Relaxed structures: Fm-3m MgO(100) on Cmcm SnSe(010)

2 cells of MgO(100) on 1 of SnSe(010), with [010] along [001]; the film is strained by +1.7% and +1.0% in the plane and −0.5% along its normal. The learned potential PET-MAD placed the film on the substrate, for up to three pairs of terminations. DFT then relaxed up to 6 Å on each side of the interface, with the rest of the substrate held and the rest of the film rigid, and the same atoms of each slab alone.

The interface (18 Mg, 18 O, 8 Se and 8 Sn atoms), relaxed in r2SCAN+rVV10:
52
Lattice="4.2284 0 0 0 4.2553 0 0 0 53.76" pbc="T T F"
Sn 0.921 4.089 6.766
Se 3.192 2.057 7.013
Se 1.073 4.179 9.467
Sn 3.019 1.94 9.715
Sn 1.057 2.128 12.703
Se 3.171 0 12.95
Se 1.057 2.128 15.409
Sn 3.171 0 15.655
Sn 1.057 0 18.572
Se 3.171 2.128 18.818
Se 1.057 0 21.278
Sn 3.171 2.128 21.524
Sn 1.133 1.782 24.428
Se 3.25 4.141 24.696
Se 1.143 2.003 27.14
Sn 3.251 3.844 27.381
Mg 1.181 2.206 30.347
O 3.295 2.215 30.341
O 1.181 0.078 30.354
Mg 3.296 0.094 30.402
Mg 1.182 0.081 32.444
O 1.182 2.209 32.448
Mg 3.296 2.213 32.444
O 3.296 0.085 32.458
O 1.183 0.082 34.535
Mg 3.297 0.083 34.534
Mg 1.183 2.209 34.53
O 3.297 2.21 34.535
Mg 1.183 0.082 36.618
O 3.297 0.082 36.618
O 1.183 2.21 36.618
Mg 3.297 2.21 36.618
O 1.183 0.082 38.7
Mg 3.297 0.082 38.7
Mg 1.183 2.21 38.7
O 3.297 2.21 38.7
Mg 1.183 0.082 40.781
O 3.297 0.082 40.781
O 1.183 2.21 40.781
Mg 3.297 2.21 40.781
O 1.181 0.081 42.849
O 3.296 2.208 42.849
Mg 3.296 0.081 42.865
Mg 1.181 2.208 42.865
Mg 1.182 0.08 44.947
O 3.295 0.08 44.928
O 1.181 2.207 44.928
Mg 3.296 2.208 44.947
O 1.182 0.079 47.04
Mg 3.297 0.079 47.02
Mg 1.182 2.206 47.02
O 3.296 2.207 47.04

The strained slab of Fm-3m MgO(100) alone (18 Mg and 18 O atoms), relaxed in r2SCAN+rVV10:
36
Lattice="4.2284 0 0 0 4.2553 0 0 0 30.24" pbc="T T F"
O 1.193 0.058 6.761
Mg 3.307 0.058 6.803
Mg 1.193 2.186 6.803
O 3.307 2.186 6.761
Mg 1.193 0.058 8.866
O 3.307 0.058 8.873
O 1.193 2.186 8.873
Mg 3.307 2.186 8.866
O 1.193 0.058 10.954
Mg 3.308 0.058 10.955
Mg 1.193 2.186 10.955
O 3.307 2.186 10.954
Mg 1.193 0.058 13.038
O 3.308 0.058 13.038
O 1.193 2.186 13.038
Mg 3.308 2.186 13.038
O 1.193 0.058 15.12
Mg 3.308 0.058 15.12
Mg 1.193 2.186 15.12
O 3.308 2.186 15.12
Mg 1.193 0.058 17.202
O 3.308 0.058 17.202
O 1.193 2.186 17.202
Mg 3.308 2.186 17.202
O 1.192 0.057 19.27
Mg 3.306 0.057 19.286
Mg 1.192 2.185 19.286
O 3.306 2.185 19.27
O 3.305 0.056 21.349
O 1.191 2.184 21.349
Mg 1.192 0.057 21.367
Mg 3.307 2.184 21.367
Mg 3.307 0.055 23.44
Mg 1.193 2.183 23.44
O 1.193 0.056 23.46
O 3.307 2.183 23.46
